Relaxed structures from a DFT study of the reaction Al (adatom) + Si (top layer) → Al (top layer) + Si (adatom) (an adatom's exchange into the top layer) on clean Si0.5Ge0.5(001)-2×1, strained to the lattice of Si (−2.0%)

They can include metastable forms and reference structures, such as a clean host or a free molecule. Learned potentials proposed many of the starting structures, and made any amorphous part.

A slab (AlGe55H32Si57, net moment 1 μB), relaxed in r2SCAN+rVV10 with the first 64 atoms held:
145
Lattice="15.3748 0 0 0 15.3748 0 0 0 22.5" pbc="T T F"
H 1.922 0.803 6.033
H 5.766 0.766 6
H 9.609 0.803 6.033
H 13.453 0.766 6
H 1.922 3.04 6.033
H 9.609 3.04 6.033
H 5.766 3.078 6
H 13.453 3.078 6
H 1.922 4.647 6.033
H 5.766 4.647 6.033
H 9.609 4.61 6
H 13.453 4.61 6
H 1.922 6.884 6.033
H 5.766 6.884 6.033
H 9.609 6.921 6
H 13.453 6.921 6
H 1.922 8.453 6
H 5.766 8.453 6
H 9.609 8.453 6
H 13.453 8.491 6.033
H 13.453 10.728 6.033
H 1.922 10.765 6
H 5.766 10.765 6
H 9.609 10.765 6
H 1.922 12.335 6.033
H 5.766 12.335 6.033
H 9.609 12.297 6
H 13.453 12.335 6.033
H 1.922 14.571 6.033
H 5.766 14.571 6.033
H 9.609 14.609 6
H 13.453 14.571 6.033
Si 1.922 1.922 7.018
Ge 5.766 1.922 7.018
Si 9.609 1.922 7.018
Ge 13.453 1.922 7.018
Si 1.922 5.766 7.018
Si 5.766 5.766 7.018
Ge 9.609 5.766 7.018
Ge 13.453 5.766 7.018
Ge 1.922 9.609 7.018
Ge 5.766 9.609 7.018
Ge 9.609 9.609 7.018
Si 13.453 9.609 7.018
Si 1.922 13.453 7.018
Si 5.766 13.453 7.018
Ge 9.609 13.453 7.018
Si 13.453 13.453 7.018
Si 0 1.922 8.424
Ge 3.844 1.922 8.424
Si 7.687 1.922 8.424
Ge 11.531 1.922 8.424
Ge 0 5.766 8.424
Si 3.844 5.766 8.424
Ge 7.687 5.766 8.424
Ge 11.531 5.766 8.424
Ge 0 9.609 8.424
Si 3.844 9.609 8.424
Si 7.687 9.609 8.424
Si 11.531 9.609 8.424
Ge 0 13.453 8.424
Ge 3.844 13.453 8.424
Si 7.687 13.453 8.424
Si 11.531 13.453 8.424
Si 7.657 0.004 9.805
Si 15.339 0.025 9.807
Ge 7.652 3.824 9.847
Si 11.602 3.849 9.817
Ge 15.351 3.812 9.832
Si 3.9 3.866 9.788
Ge 3.842 7.685 9.826
Ge 11.52 7.719 9.842
Si 15.37 7.688 9.814
Ge 3.871 11.504 9.832
Si 7.685 11.528 9.772
Si 11.558 11.532 9.772
Si 15.372 11.534 9.81
Ge 3.842 0.003 9.884
Ge 7.649 7.709 9.863
Ge 11.531 15.339 9.857
Ge 1.989 3.82 11.143
Si 1.903 11.515 11.123
Si 9.618 11.554 11.069
Si 1.859 0.044 11.162
Si 9.55 0.001 11.17
Ge 9.668 3.816 11.153
Si 1.887 7.709 11.152
Si 9.587 7.728 11.202
Si 13.451 3.802 11.266
Ge 13.478 7.737 11.266
Ge 5.821 11.532 11.299
Ge 13.469 11.548 11.255
Si 13.469 15.341 11.252
Ge 5.786 0.024 11.362
Ge 5.729 3.826 11.352
Ge 5.731 7.655 11.386
Si 1.924 1.918 12.535
Si 9.545 1.907 12.522
Ge 1.911 5.783 12.534
Si 1.899 9.629 12.468
Si 9.611 9.677 12.461
Si 9.579 13.426 12.462
Ge 1.897 13.451 12.493
Si 13.465 1.868 12.609
Ge 9.57 5.8 12.588
Ge 13.543 5.754 12.668
Si 13.508 9.642 12.707
Si 13.49 13.47 12.696
Ge 5.705 9.622 12.814
Ge 5.764 13.44 12.827
Ge 5.735 1.937 12.912
Ge 5.731 5.719 12.901
Ge 11.492 1.951 13.937
Ge 0.034 1.858 13.976
Si 0.101 5.845 14.049
Si 0.091 9.525 13.997
Si 7.788 9.622 14.01
Ge 11.492 9.736 13.988
Ge 11.465 13.298 13.979
Ge 11.567 5.629 14.06
Si 3.64 9.701 14.061
Si 3.711 13.29 14.1
Si 7.824 13.537 14.074
Si 0.034 13.552 14.061
Si 3.637 2.037 14.152
Ge 7.861 1.959 14.211
Ge 7.79 5.546 14.274
Ge 3.68 5.58 14.28
Si 2.754 7.678 14.814
Si 10.74 7.679 14.813
Si 0.929 11.546 14.784
Si 8.749 11.563 14.831
Ge 2.798 15.329 14.886
Ge 10.511 15.321 14.871
Si 8.462 7.683 15.112
Si 0.446 3.862 15.27
Si 11.038 3.756 15.46
Si 0.515 7.71 15.47
Ge 0.411 0.003 15.648
Si 8.243 15.337 15.568
Ge 3.194 11.492 15.676
Ge 11.038 11.519 15.696
Ge 3.002 3.737 15.882
Ge 8.414 3.739 15.937
Al 13.466 3.807 15.949

A slab (AlGe55H32Si57, net moment 1 μB), relaxed in r2SCAN+rVV10 with the first 64 atoms held:
145
Lattice="15.3748 0 0 0 15.3748 0 0 0 22.5" pbc="T T F"
H 1.922 0.803 6.033
H 5.766 0.766 6
H 9.609 0.803 6.033
H 13.453 0.766 6
H 1.922 3.04 6.033
H 9.609 3.04 6.033
H 5.766 3.078 6
H 13.453 3.078 6
H 1.922 4.647 6.033
H 5.766 4.647 6.033
H 9.609 4.61 6
H 13.453 4.61 6
H 1.922 6.884 6.033
H 5.766 6.884 6.033
H 9.609 6.921 6
H 13.453 6.921 6
H 1.922 8.453 6
H 5.766 8.453 6
H 9.609 8.453 6
H 13.453 8.491 6.033
H 13.453 10.728 6.033
H 1.922 10.765 6
H 5.766 10.765 6
H 9.609 10.765 6
H 1.922 12.335 6.033
H 5.766 12.335 6.033
H 9.609 12.297 6
H 13.453 12.335 6.033
H 1.922 14.571 6.033
H 5.766 14.571 6.033
H 9.609 14.609 6
H 13.453 14.571 6.033
Si 1.922 1.922 7.018
Ge 5.766 1.922 7.018
Si 9.609 1.922 7.018
Ge 13.453 1.922 7.018
Si 1.922 5.766 7.018
Si 5.766 5.766 7.018
Ge 9.609 5.766 7.018
Ge 13.453 5.766 7.018
Ge 1.922 9.609 7.018
Ge 5.766 9.609 7.018
Ge 9.609 9.609 7.018
Si 13.453 9.609 7.018
Si 1.922 13.453 7.018
Si 5.766 13.453 7.018
Ge 9.609 13.453 7.018
Si 13.453 13.453 7.018
Si 0 1.922 8.424
Ge 3.844 1.922 8.424
Si 7.687 1.922 8.424
Ge 11.531 1.922 8.424
Ge 0 5.766 8.424
Si 3.844 5.766 8.424
Ge 7.687 5.766 8.424
Ge 11.531 5.766 8.424
Ge 0 9.609 8.424
Si 3.844 9.609 8.424
Si 7.687 9.609 8.424
Si 11.531 9.609 8.424
Ge 0 13.453 8.424
Ge 3.844 13.453 8.424
Si 7.687 13.453 8.424
Si 11.531 13.453 8.424
Si 15.321 0.024 9.807
Ge 7.66 3.824 9.83
Si 11.597 3.842 9.818
Ge 15.341 3.82 9.838
Si 3.897 3.87 9.788
Ge 3.845 7.686 9.825
Si 15.35 7.686 9.823
Ge 3.878 11.499 9.834
Si 7.704 11.532 9.775
Si 11.559 11.533 9.78
Si 15.363 11.534 9.82
Si 7.659 15.368 9.78
Ge 3.83 -0.001 9.871
Ge 7.671 7.71 9.862
Ge 11.528 7.72 9.852
Ge 11.541 15.345 9.86
Si 1.845 0.029 11.146
Ge 1.982 3.816 11.146
Ge 9.66 3.83 11.143
Si 1.877 7.718 11.137
Si 1.907 11.51 11.121
Si 9.63 11.549 11.095
Si 9.543 15.354 11.142
Si 9.602 7.726 11.22
Si 13.445 3.834 11.282
Ge 5.738 3.853 11.327
Ge 13.472 7.717 11.314
Ge 5.837 11.499 11.291
Ge 13.462 11.546 11.283
Ge 5.787 15.368 11.311
Si 13.471 15.367 11.286
Ge 5.746 7.673 11.366
Si 1.907 1.896 12.524
Si 9.465 1.887 12.458
Ge 1.933 5.794 12.534
Si 1.907 9.626 12.468
Si 9.609 9.677 12.493
Ge 1.906 13.449 12.493
Si 9.628 13.445 12.469
Si 13.463 1.924 12.634
Ge 9.603 5.772 12.574
Si 13.487 9.632 12.748
Si 13.491 13.483 12.722
Ge 5.711 1.912 12.805
Ge 13.513 5.74 12.765
Ge 5.772 9.609 12.839
Ge 5.766 13.422 12.781
Ge 5.819 5.75 12.87
Ge 11.391 1.952 13.801
Ge 0.024 1.864 14.045
Si 0.103 9.536 14.004
Si 3.678 9.689 14.034
Ge 11.467 9.721 14.045
Ge 11.47 13.329 14.021
Si 7.825 13.44 14.009
Si 3.678 1.992 14.074
Ge 7.758 2.038 14.13
Si 0.109 5.913 14.117
Si 7.838 9.514 14.09
Si 3.74 13.268 14.083
Si 0.049 13.563 14.069
Ge 3.779 5.628 14.218
Ge 7.857 5.71 14.246
Ge 11.524 5.737 14.189
Si 0.954 3.887 14.844
Si 2.8 7.681 14.819
Si 8.761 11.494 14.847
Si 0.949 11.556 14.78
Si 10.495 7.736 14.874
Ge 2.855 15.307 14.887
Si 10.67 3.775 15.204
Si 8.4 15.371 15.184
Ge 10.842 15.365 15.229
Si 0.571 7.761 15.53
Si 8.297 7.719 15.56
Ge 3.207 3.737 15.746
Ge 3.219 11.473 15.66
Ge 11.041 11.538 15.721
Ge 0.466 15.365 15.687
Ge 8.222 3.794 15.845
Al 11.48 1.936 16.622

A slab (AlGe55H32Si57, net moment 1 μB), relaxed in r2SCAN+rVV10 with the first 64 atoms held:
145
Lattice="15.3748 0 0 0 15.3748 0 0 0 22.5" pbc="T T F"
H 1.922 0.803 6.033
H 5.766 0.766 6
H 9.609 0.803 6.033
H 13.453 0.766 6
H 1.922 3.04 6.033
H 9.609 3.04 6.033
H 5.766 3.078 6
H 13.453 3.078 6
H 1.922 4.647 6.033
H 5.766 4.647 6.033
H 9.609 4.61 6
H 13.453 4.61 6
H 1.922 6.884 6.033
H 5.766 6.884 6.033
H 9.609 6.921 6
H 13.453 6.921 6
H 1.922 8.453 6
H 5.766 8.453 6
H 9.609 8.453 6
H 13.453 8.491 6.033
H 13.453 10.728 6.033
H 1.922 10.765 6
H 5.766 10.765 6
H 9.609 10.765 6
H 1.922 12.335 6.033
H 5.766 12.335 6.033
H 9.609 12.297 6
H 13.453 12.335 6.033
H 1.922 14.571 6.033
H 5.766 14.571 6.033
H 9.609 14.609 6
H 13.453 14.571 6.033
Si 1.922 1.922 7.018
Ge 5.766 1.922 7.018
Si 9.609 1.922 7.018
Ge 13.453 1.922 7.018
Si 1.922 5.766 7.018
Si 5.766 5.766 7.018
Ge 9.609 5.766 7.018
Ge 13.453 5.766 7.018
Ge 1.922 9.609 7.018
Ge 5.766 9.609 7.018
Ge 9.609 9.609 7.018
Si 13.453 9.609 7.018
Si 1.922 13.453 7.018
Si 5.766 13.453 7.018
Ge 9.609 13.453 7.018
Si 13.453 13.453 7.018
Si 0 1.922 8.424
Ge 3.844 1.922 8.424
Si 7.687 1.922 8.424
Ge 11.531 1.922 8.424
Ge 0 5.766 8.424
Si 3.844 5.766 8.424
Ge 7.687 5.766 8.424
Ge 11.531 5.766 8.424
Ge 0 9.609 8.424
Si 3.844 9.609 8.424
Si 7.687 9.609 8.424
Si 11.531 9.609 8.424
Ge 0 13.453 8.424
Ge 3.844 13.453 8.424
Si 7.687 13.453 8.424
Si 11.531 13.453 8.424
Si 7.681 0.004 9.802
Si 15.324 0.03 9.816
Ge 7.65 3.809 9.825
Si 11.597 3.846 9.819
Ge 15.341 3.81 9.837
Si 3.895 3.866 9.787
Ge 3.828 7.688 9.819
Ge 7.646 7.723 9.84
Ge 11.529 7.718 9.846
Si 15.349 7.691 9.815
Ge 3.879 11.503 9.834
Si 7.707 11.523 9.778
Si 11.559 11.53 9.782
Si 15.363 11.532 9.821
Ge 3.848 0.001 9.878
Ge 11.545 15.344 9.867
Si 1.858 0.03 11.145
Ge 1.982 3.814 11.147
Ge 9.651 3.778 11.13
Si 1.867 7.719 11.14
Si 1.907 11.513 11.12
Si 9.632 11.52 11.102
Si 9.576 7.745 11.173
Si 9.57 15.37 11.186
Ge 5.804 0.009 11.333
Si 13.468 0.001 11.301
Ge 5.735 3.83 11.327
Si 13.447 3.811 11.281
Ge 5.729 7.69 11.346
Ge 13.479 7.729 11.301
Ge 5.838 11.528 11.292
Ge 13.462 11.545 11.286
Ge 9.445 5.773 12.442
Si 1.941 1.894 12.527
Ge 1.901 5.792 12.533
Si 1.905 9.629 12.468
Si 9.651 9.641 12.509
Ge 1.91 13.45 12.493
Si 9.595 13.415 12.466
Si 9.584 1.898 12.554
Si 13.461 1.921 12.683
Ge 13.521 5.736 12.713
Si 13.494 13.484 12.718
Ge 5.751 5.76 12.823
Ge 5.744 9.624 12.813
Si 13.486 9.634 12.759
Ge 5.796 13.437 12.811
Ge 5.777 1.923 12.855
Ge 11.386 5.755 13.85
Ge 0.055 1.857 14.039
Si 0.103 9.542 14.004
Si 7.819 9.606 14.033
Si 3.669 9.701 14.041
Ge 11.465 13.323 13.998
Si 3.712 1.999 14.081
Ge 11.5 1.989 14.073
Si 0.08 5.905 14.124
Ge 11.481 9.707 14.089
Si 3.747 13.28 14.077
Si 7.843 13.536 14.073
Si 0.052 13.568 14.07
Ge 7.852 1.962 14.181
Ge 3.746 5.635 14.213
Ge 7.758 5.625 14.197
Si 0.954 3.885 14.846
Si 2.788 7.692 14.823
Si 0.95 11.561 14.781
Si 8.763 11.559 14.847
Ge 2.868 15.318 14.885
Ge 10.49 15.335 14.909
Si 10.685 3.909 15.225
Si 8.452 7.681 15.19
Si 10.833 7.672 15.191
Si 0.553 7.761 15.527
Si 8.214 15.348 15.561
Ge 3.209 3.743 15.747
Ge 3.22 11.491 15.662
Ge 11.04 11.551 15.721
Ge 0.484 15.366 15.693
Ge 8.231 3.818 15.849
Al 11.474 5.767 16.636

A slab (AlGe55H32Si57, net moment 1 μB), relaxed in r2SCAN+rVV10 with the first 64 atoms held:
145
Lattice="15.3748 0 0 0 15.3748 0 0 0 22.5" pbc="T T F"
H 1.922 0.803 6.033
H 5.766 0.766 6
H 9.609 0.803 6.033
H 13.453 0.766 6
H 1.922 3.04 6.033
H 9.609 3.04 6.033
H 5.766 3.078 6
H 13.453 3.078 6
H 1.922 4.647 6.033
H 5.766 4.647 6.033
H 9.609 4.61 6
H 13.453 4.61 6
H 1.922 6.884 6.033
H 5.766 6.884 6.033
H 9.609 6.921 6
H 13.453 6.921 6
H 1.922 8.453 6
H 5.766 8.453 6
H 9.609 8.453 6
H 13.453 8.491 6.033
H 13.453 10.728 6.033
H 1.922 10.765 6
H 5.766 10.765 6
H 9.609 10.765 6
H 1.922 12.335 6.033
H 5.766 12.335 6.033
H 9.609 12.297 6
H 13.453 12.335 6.033
H 1.922 14.571 6.033
H 5.766 14.571 6.033
H 9.609 14.609 6
H 13.453 14.571 6.033
Si 1.922 1.922 7.018
Ge 5.766 1.922 7.018
Si 9.609 1.922 7.018
Ge 13.453 1.922 7.018
Si 1.922 5.766 7.018
Si 5.766 5.766 7.018
Ge 9.609 5.766 7.018
Ge 13.453 5.766 7.018
Ge 1.922 9.609 7.018
Ge 5.766 9.609 7.018
Ge 9.609 9.609 7.018
Si 13.453 9.609 7.018
Si 1.922 13.453 7.018
Si 5.766 13.453 7.018
Ge 9.609 13.453 7.018
Si 13.453 13.453 7.018
Si 0 1.922 8.424
Ge 3.844 1.922 8.424
Si 7.687 1.922 8.424
Ge 11.531 1.922 8.424
Ge 0 5.766 8.424
Si 3.844 5.766 8.424
Ge 7.687 5.766 8.424
Ge 11.531 5.766 8.424
Ge 0 9.609 8.424
Si 3.844 9.609 8.424
Si 7.687 9.609 8.424
Si 11.531 9.609 8.424
Ge 0 13.453 8.424
Ge 3.844 13.453 8.424
Si 7.687 13.453 8.424
Si 11.531 13.453 8.424
Si 7.676 0 9.782
Si 15.315 0.028 9.815
Ge 7.689 3.823 9.85
Si 11.598 3.845 9.842
Ge 15.327 3.81 9.843
Si 3.889 3.864 9.784
Ge 3.832 7.689 9.822
Si 15.345 7.684 9.821
Ge 3.869 11.499 9.827
Si 7.702 11.529 9.771
Si 11.566 11.527 9.773
Si 15.364 11.535 9.813
Ge 3.825 0.001 9.869
Ge 7.663 7.714 9.852
Ge 11.531 7.721 9.85
Ge 11.565 15.351 9.852
Si 9.574 0.005 11.126
Ge 1.975 3.807 11.142
Si 1.87 7.716 11.141
Si 1.904 11.511 11.117
Si 9.631 11.561 11.074
Si 1.844 0.026 11.15
Ge 9.674 3.808 11.216
Si 9.591 7.78 11.198
Ge 5.745 3.827 11.309
Si 13.442 3.789 11.314
Ge 13.473 7.707 11.317
Ge 5.825 11.511 11.273
Ge 13.47 11.56 11.272
Ge 5.789 15.362 11.293
Si 13.473 15.369 11.31
Ge 5.739 7.701 11.353
Si 9.719 13.457 12.41
Si 9.624 1.849 12.548
Si 1.911 1.894 12.528
Ge 1.92 5.784 12.526
Si 1.896 9.628 12.467
Si 9.587 9.705 12.489
Ge 1.906 13.443 12.497
Ge 9.658 5.856 12.582
Si 13.394 1.893 12.718
Si 13.491 9.643 12.717
Si 13.455 13.475 12.732
Ge 5.695 1.898 12.803
Ge 5.721 5.745 12.805
Ge 13.517 5.717 12.756
Ge 5.74 9.631 12.833
Ge 5.775 13.429 12.769
Si 7.909 13.41 13.843
Ge 0.019 1.849 14.042
Si 0.091 9.543 13.999
Si 3.66 9.706 14.037
Ge 11.47 9.754 13.989
Ge 11.452 13.421 14.045
Ge 7.759 1.797 14.121
Ge 11.418 1.758 14.099
Si 3.674 1.988 14.086
Si 0.106 5.895 14.113
Si 7.806 9.683 14.064
Si 3.751 13.272 14.078
Si 0.034 13.562 14.061
Ge 3.742 5.627 14.225
Ge 11.566 5.551 14.214
Ge 7.747 5.774 14.157
Si 0.946 3.866 14.848
Si 2.788 7.696 14.815
Si 10.75 7.66 14.769
Si 0.936 11.564 14.782
Ge 2.848 15.299 14.887
Ge 8.817 3.778 15.033
Si 8.474 7.758 15.213
Si 8.57 11.58 15.187
Si 8.614 15.229 15.194
Si 0.561 7.757 15.513
Si 11.11 3.662 15.615
Ge 3.214 11.486 15.664
Ge 11.059 11.567 15.692
Ge 11.092 15.248 15.723
Ge 0.467 15.356 15.689
Ge 3.204 3.733 15.759
Al 7.714 13.409 16.553

A slab (AlGe55H32Si57, net moment 1 μB), relaxed in r2SCAN+rVV10 with the first 64 atoms held:
145
Lattice="15.3748 0 0 0 15.3748 0 0 0 22.5" pbc="T T F"
H 1.922 0.803 6.033
H 5.766 0.766 6
H 9.609 0.803 6.033
H 13.453 0.766 6
H 1.922 3.04 6.033
H 9.609 3.04 6.033
H 5.766 3.078 6
H 13.453 3.078 6
H 1.922 4.647 6.033
H 5.766 4.647 6.033
H 9.609 4.61 6
H 13.453 4.61 6
H 1.922 6.884 6.033
H 5.766 6.884 6.033
H 9.609 6.921 6
H 13.453 6.921 6
H 1.922 8.453 6
H 5.766 8.453 6
H 9.609 8.453 6
H 13.453 8.491 6.033
H 13.453 10.728 6.033
H 1.922 10.765 6
H 5.766 10.765 6
H 9.609 10.765 6
H 1.922 12.335 6.033
H 5.766 12.335 6.033
H 9.609 12.297 6
H 13.453 12.335 6.033
H 1.922 14.571 6.033
H 5.766 14.571 6.033
H 9.609 14.609 6
H 13.453 14.571 6.033
Si 1.922 1.922 7.018
Ge 5.766 1.922 7.018
Si 9.609 1.922 7.018
Ge 13.453 1.922 7.018
Si 1.922 5.766 7.018
Si 5.766 5.766 7.018
Ge 9.609 5.766 7.018
Ge 13.453 5.766 7.018
Ge 1.922 9.609 7.018
Ge 5.766 9.609 7.018
Ge 9.609 9.609 7.018
Si 13.453 9.609 7.018
Si 1.922 13.453 7.018
Si 5.766 13.453 7.018
Ge 9.609 13.453 7.018
Si 13.453 13.453 7.018
Si 0 1.922 8.424
Ge 3.844 1.922 8.424
Si 7.687 1.922 8.424
Ge 11.531 1.922 8.424
Ge 0 5.766 8.424
Si 3.844 5.766 8.424
Ge 7.687 5.766 8.424
Ge 11.531 5.766 8.424
Ge 0 9.609 8.424
Si 3.844 9.609 8.424
Si 7.687 9.609 8.424
Si 11.531 9.609 8.424
Ge 0 13.453 8.424
Ge 3.844 13.453 8.424
Si 7.687 13.453 8.424
Si 11.531 13.453 8.424
Si 7.663 0 9.79
Si 15.325 0.028 9.821
Ge 7.666 3.819 9.836
Si 11.603 3.843 9.824
Ge 15.327 3.814 9.84
Si 3.88 3.872 9.801
Ge 3.848 7.683 9.808
Ge 7.657 7.714 9.849
Ge 11.53 7.715 9.843
Si 15.363 7.688 9.823
Si 0.001 11.532 9.813
Ge 3.886 11.505 9.835
Si 7.697 11.529 9.768
Si 11.557 11.536 9.768
Ge 3.825 -0.001 9.874
Ge 11.552 15.341 9.867
Si 1.899 7.714 11.131
Si 1.915 11.526 11.12
Si 9.624 11.539 11.071
Si 1.85 0.017 11.168
Ge 1.955 3.818 11.165
Ge 9.669 3.806 11.156
Si 9.591 7.735 11.187
Si 9.556 15.354 11.151
Ge 5.741 3.849 11.327
Si 13.441 3.809 11.303
Ge 13.476 7.7 11.299
Ge 5.845 11.524 11.3
Ge 13.462 11.558 11.252
Ge 5.78 15.365 11.314
Si 13.474 15.368 11.312
Ge 5.736 7.7 11.352
Si 2.028 9.627 12.43
Si 1.919 1.893 12.54
Si 9.596 1.872 12.512
Ge 1.927 5.807 12.537
Ge 9.62 5.788 12.542
Si 9.62 9.671 12.468
Ge 1.873 13.44 12.517
Si 9.582 13.418 12.454
Si 13.44 1.91 12.698
Si 13.468 9.636 12.687
Si 13.499 13.465 12.726
Ge 5.708 1.917 12.812
Ge 13.457 5.732 12.763
Ge 5.744 5.769 12.837
Ge 5.779 9.627 12.834
Ge 5.766 13.437 12.811
Si 0.154 9.634 13.795
Ge 11.479 9.713 14.026
Ge 11.462 13.299 13.98
Ge 0.033 1.821 14.065
Ge 7.784 1.786 14.103
Si 3.684 2.003 14.1
Ge 11.461 2.043 14.055
Si 0.067 5.793 14.098
Si 7.854 9.55 14.057
Si 3.712 9.732 14.059
Si 3.716 13.274 14.082
Si 0.056 13.511 14.088
Si 7.825 13.54 14.058
Ge 11.478 5.633 14.194
Ge 3.713 5.693 14.192
Ge 7.777 5.932 14.184
Si 10.554 7.696 14.821
Si 8.725 11.551 14.821
Si 1.002 3.815 14.879
Ge 2.842 15.311 14.887
Ge 10.542 15.341 14.862
Ge 8.716 3.848 14.987
Si 0.797 11.517 15.083
Si 0.744 7.777 15.159
Si 3.134 7.778 15.192
Si 8.356 7.81 15.596
Si 8.259 15.301 15.598
Ge 3.259 3.779 15.742
Si 11.026 3.789 15.685
Ge 3.265 11.485 15.701
Ge 11.013 11.529 15.699
Ge 0.466 15.325 15.698
Al 0.07 9.696 16.547

A slab (AlGe55H32Si57, net moment 1 μB), relaxed in r2SCAN+rVV10 with the first 64 atoms held:
145
Lattice="15.3748 0 0 0 15.3748 0 0 0 22.5" pbc="T T F"
H 1.922 0.803 6.033
H 5.766 0.766 6
H 9.609 0.803 6.033
H 13.453 0.766 6
H 1.922 3.04 6.033
H 9.609 3.04 6.033
H 5.766 3.078 6
H 13.453 3.078 6
H 1.922 4.647 6.033
H 5.766 4.647 6.033
H 9.609 4.61 6
H 13.453 4.61 6
H 1.922 6.884 6.033
H 5.766 6.884 6.033
H 9.609 6.921 6
H 13.453 6.921 6
H 1.922 8.453 6
H 5.766 8.453 6
H 9.609 8.453 6
H 13.453 8.491 6.033
H 13.453 10.728 6.033
H 1.922 10.765 6
H 5.766 10.765 6
H 9.609 10.765 6
H 1.922 12.335 6.033
H 5.766 12.335 6.033
H 9.609 12.297 6
H 13.453 12.335 6.033
H 1.922 14.571 6.033
H 5.766 14.571 6.033
H 9.609 14.609 6
H 13.453 14.571 6.033
Si 1.922 1.922 7.018
Ge 5.766 1.922 7.018
Si 9.609 1.922 7.018
Ge 13.453 1.922 7.018
Si 1.922 5.766 7.018
Si 5.766 5.766 7.018
Ge 9.609 5.766 7.018
Ge 13.453 5.766 7.018
Ge 1.922 9.609 7.018
Ge 5.766 9.609 7.018
Ge 9.609 9.609 7.018
Si 13.453 9.609 7.018
Si 1.922 13.453 7.018
Si 5.766 13.453 7.018
Ge 9.609 13.453 7.018
Si 13.453 13.453 7.018
Si 0 1.922 8.424
Ge 3.844 1.922 8.424
Si 7.687 1.922 8.424
Ge 11.531 1.922 8.424
Ge 0 5.766 8.424
Si 3.844 5.766 8.424
Ge 7.687 5.766 8.424
Ge 11.531 5.766 8.424
Ge 0 9.609 8.424
Si 3.844 9.609 8.424
Si 7.687 9.609 8.424
Si 11.531 9.609 8.424
Ge 0 13.453 8.424
Ge 3.844 13.453 8.424
Si 7.687 13.453 8.424
Si 11.531 13.453 8.424
Si 7.67 -0.001 9.795
Si 15.314 0.028 9.816
Ge 7.672 3.817 9.834
Si 11.594 3.849 9.836
Ge 15.325 3.815 9.844
Si 3.891 3.868 9.788
Ge 3.826 7.686 9.813
Ge 7.674 7.715 9.849
Ge 11.552 7.712 9.837
Si 15.347 7.685 9.823
Ge 3.877 11.506 9.831
Si 7.701 11.529 9.768
Si 11.567 11.536 9.773
Si 15.368 11.533 9.815
Ge 11.541 15.342 9.864
Ge 3.833 15.372 9.876
Si 1.845 0.026 11.149
Ge 1.974 3.81 11.142
Si 1.872 7.714 11.141
Si 1.909 11.511 11.118
Si 9.631 11.549 11.07
Ge 9.653 3.814 11.18
Si 9.619 7.727 11.174
Si 9.557 15.344 11.169
Si 13.46 0 11.303
Ge 5.747 3.836 11.317
Si 13.438 3.826 11.313
Ge 5.735 7.695 11.325
Ge 13.48 7.708 11.323
Ge 5.834 11.538 11.284
Ge 13.472 11.547 11.272
Ge 5.79 15.36 11.323
Si 9.716 9.663 12.425
Si 1.919 1.894 12.525
Si 9.597 1.869 12.523
Ge 1.91 5.784 12.532
Si 1.914 9.627 12.466
Ge 1.898 13.444 12.497
Si 9.566 13.409 12.476
Ge 9.639 5.807 12.556
Si 13.433 1.916 12.689
Si 13.494 9.638 12.735
Si 13.473 13.476 12.713
Ge 5.716 1.915 12.817
Ge 13.478 5.739 12.79
Ge 5.73 5.767 12.81
Ge 5.742 9.625 12.788
Ge 5.793 13.432 12.83
Si 7.888 9.658 13.854
Ge 0.034 1.864 14.041
Si 0.106 9.545 13.995
Si 3.682 9.707 14.038
Ge 11.491 9.732 14.033
Ge 11.443 13.283 13.991
Ge 7.786 1.762 14.118
Si 3.683 1.995 14.085
Ge 11.464 2.038 14.064
Si 0.09 5.91 14.121
Si 3.738 13.277 14.079
Si 7.846 13.51 14.087
Si 0.033 13.567 14.071
Ge 3.744 5.633 14.22
Ge 11.458 5.691 14.171
Ge 7.753 5.823 14.177
Si 0.949 3.888 14.849
Si 2.796 7.701 14.814
Si 0.942 11.565 14.782
Ge 2.848 15.309 14.886
Ge 10.538 15.335 14.864
Ge 8.779 3.791 15.013
Si 8.558 11.535 15.127
Si 8.529 7.826 15.217
Si 10.913 7.759 15.21
Si 0.572 7.768 15.517
Si 8.259 15.286 15.61
Si 11.078 3.822 15.661
Ge 3.218 11.489 15.663
Ge 11.037 11.509 15.727
Ge 0.467 15.369 15.689
Ge 3.206 3.739 15.756
Al 7.859 9.74 16.603
